Relaxed structures: In0.375Ga0.625As0.125Sb0.875/Al0.5Ga0.5As0.0625Sb0.9375 on GaSb(001)

Each layer is strained to the substrate's lattice, and an alloy is one quasirandom cell.

Bulk Al0.5Ga0.5As0.0625Sb0.9375, strained in its (001) plane (8 Al, 1 As, 8 Ga and 15 Sb atoms), relaxed in r2SCAN+rVV10:
32
Lattice="8.6394 0 0 0 8.6394 0 0 0 12.2154" pbc="T T T"
Ga 4.219 0.004 0.832
Ga 0.009 4.315 0.754
Ga 4.31 4.315 0.759
Al 0.116 0.005 0.851
As 2.17 0.011 2.292
Sb 2.159 4.314 2.283
Sb 6.48 4.32 2.269
Sb 6.47 8.638 2.271
Ga 2.169 2.075 3.732
Al 2.166 6.587 3.722
Al 6.476 2.158 3.805
Al 6.474 6.481 3.811
Sb 0.029 2.14 5.304
Sb 4.296 2.15 5.319
Sb 0.023 6.496 5.312
Sb 4.298 6.485 5.326
Al 0.016 4.314 6.844
Al 0.004 0.002 6.875
Al 4.314 0.001 6.881
Ga 4.298 4.314 6.854
Sb 6.48 0.007 8.411
Sb 2.165 4.319 8.406
Sb 6.47 4.307 8.399
Sb 2.158 8.638 8.423
Ga 2.16 2.166 9.933
Ga 2.162 6.471 9.938
Ga 6.474 2.147 9.959
Al 6.477 6.488 9.959
Sb 0.016 2.148 11.472
Sb 4.298 2.146 11.478
Sb 0.026 6.492 11.484
Sb 4.292 6.494 11.488

A superlattice of the two layers (12 Al, 6 As, 27 Ga, 9 In and 42 Sb atoms), relaxed in r2SCAN:
96
Lattice="8.6394 0 0 0 8.6394 0 0 0 37.2523" pbc="T T T"
Ga 4.394 4.31 0.847
In 4.416 0.008 0.914
In 8.533 0.008 0.919
In 8.562 4.31 0.869
Sb 2.264 4.307 2.418
As 6.367 4.308 2.382
Sb 2.157 0.016 2.539
As 6.471 0.012 2.552
Ga 6.438 2.199 3.849
Ga 6.438 6.442 3.795
Ga 2.191 2.198 4.007
Ga 2.19 6.446 3.952
Sb 8.603 6.388 5.339
Sb 8.603 2.266 5.415
Sb 4.347 6.473 5.446
Sb 4.348 2.162 5.523
Ga 4.332 4.353 7.016
Ga 8.623 4.365 7.007
Ga 4.334 8.599 7.02
In 8.626 8.613 7.023
Sb 2.159 4.4 8.541
Sb 6.478 4.405 8.54
Sb 2.264 8.56 8.659
Sb 6.375 8.551 8.655
In 6.44 2.199 10.22
Ga 2.2 6.436 10.241
Ga 6.444 6.437 10.206
In 2.21 2.203 10.278
Sb 8.613 6.467 11.704
Sb 4.356 6.363 11.833
Sb 8.611 2.155 11.911
Sb 4.363 2.278 12.043
In 4.415 8.583 13.544
In 8.537 8.569 13.547
Ga 4.435 4.379 13.609
In 8.526 4.374 13.56
Sb 2.239 4.356 15.096
As 6.397 4.355 15.155
Sb 2.159 8.61 15.171
As 6.473 8.61 15.184
Ga 6.457 2.15 16.502
Ga 2.173 2.185 16.6
Ga 6.457 6.493 16.553
Ga 2.172 6.458 16.668
Sb 4.326 2.142 18.112
Sb 8.625 2.162 18.074
Sb 8.622 6.481 18.12
Sb 4.329 6.496 18.156
Ga 4.338 4.308 19.621
Ga 8.621 4.309 19.606
Al 0.093 0.014 19.681
Ga 4.245 0.01 19.702
As 2.162 0.014 21.127
Sb 2.157 4.312 21.119
Sb 6.482 0.007 21.155
Sb 6.483 4.314 21.159
Ga 2.167 2.076 22.587
Al 2.162 6.587 22.569
Al 6.48 2.157 22.695
Al 6.477 6.484 22.687
Sb 0.036 2.142 24.182
Sb 4.29 2.15 24.193
Sb 0.029 6.496 24.181
Sb 4.291 6.487 24.19
Al 0.017 4.317 25.722
Ga 4.293 4.317 25.733
Al 0.007 0 25.75
Al 4.31 8.638 25.754
Sb 6.48 0.004 27.289
Sb 2.16 4.321 27.29
Sb 6.471 4.309 27.284
Sb 2.158 8.637 27.3
Ga 2.157 2.162 28.816
Ga 2.16 6.476 28.822
Ga 6.476 2.141 28.85
Al 6.481 6.491 28.85
Sb 0.023 2.139 30.373
Sb 4.292 2.143 30.365
Sb 0.033 6.501 30.384
Sb 4.288 6.497 30.375
Ga 4.211 0.003 31.944
Ga 0.019 4.316 31.861
Ga 4.301 4.317 31.86
Al 0.124 0.004 31.991
As 2.188 0.007 33.446
Sb 2.163 4.317 33.415
Sb 6.478 4.324 33.354
Sb 6.455 8.635 33.385
Ga 2.188 2.083 34.893
Al 6.461 2.17 34.895
Al 6.46 6.47 34.915
Al 2.187 6.579 34.889
Sb 8.634 2.135 36.385
Sb 8.636 6.504 36.402
Sb 4.336 2.22 36.472
Sb 4.333 6.417 36.49
